Relaxed structures: Cu(111) on Zr-ended Zr2SnC(0001) (211 MAX structure)

The metal film is strained to fit the substrate, and the learned potential PET-MAD placed it. DFT then relaxed the substrate's upper half and the film's two nearest planes, with the rest of the film rigid.

The substrate's slab alone (8 C, 8 Sn and 16 Zr atoms), relaxed in r2SCAN+rVV10:
32
Lattice="-3.3655 5.8292 0 -6.731 0 0 0 0 32.0254" pbc="T T F"
Sn -6.731 1.944 5.5
Sn -3.366 1.944 5.5
Sn -8.414 4.859 5.5
Sn -5.049 4.859 5.5
Zr -5.048 0.971 8.073
Zr -1.683 0.971 8.073
Zr -6.731 3.886 8.073
Zr -3.365 3.886 8.073
C -3.366 0 9.316
C 0 0 9.316
C -5.048 2.915 9.316
C -1.683 2.915 9.316
Zr -6.731 1.943 10.563
Zr -3.366 1.943 10.563
Zr -8.414 4.858 10.563
Zr -5.048 4.858 10.563
Sn -5.048 0.972 12.969
Sn -1.683 0.972 12.969
Sn -6.731 3.886 12.969
Sn -3.366 3.886 12.969
Zr -6.732 1.939 15.391
Zr -3.367 1.939 15.391
Zr -8.415 4.854 15.391
Zr -5.05 4.854 15.391
C -5.05 2.91 16.645
C -1.684 2.91 16.645
C -6.732 5.825 16.645
C -3.367 5.825 16.645
Zr -5.05 0.967 17.868
Zr -1.684 0.967 17.868
Zr -6.733 3.882 17.868
Zr -3.367 3.882 17.868

The strained film alone (28 Cu atoms), relaxed in r2SCAN+rVV10:
28
Lattice="-3.3655 5.8292 0 -6.731 0 0 0 0 32.0254" pbc="T T F"
Cu -5.167 0.034 20.191
Cu -2.763 0.866 20.191
Cu -7.09 1.699 20.191
Cu -4.686 2.532 20.191
Cu -2.282 3.365 20.191
Cu -6.609 4.197 20.191
Cu -4.205 5.03 20.191
Cu -6.61 0.312 22.217
Cu -4.206 1.145 22.217
Cu -1.802 1.978 22.217
Cu -6.129 2.81 22.217
Cu -3.725 3.643 22.217
Cu -8.052 4.476 22.217
Cu -5.648 5.309 22.217
Cu -1.322 0.592 24.254
Cu -5.649 1.425 24.254
Cu -3.245 2.258 24.254
Cu -7.572 3.09 24.254
Cu -5.168 3.923 24.254
Cu -2.764 4.756 24.254
Cu -7.091 5.589 24.254
Cu -5.168 0.037 26.31
Cu -2.764 0.87 26.31
Cu -7.091 1.702 26.31
Cu -4.687 2.535 26.31
Cu -2.283 3.368 26.31
Cu -6.61 4.201 26.31
Cu -4.207 5.033 26.31
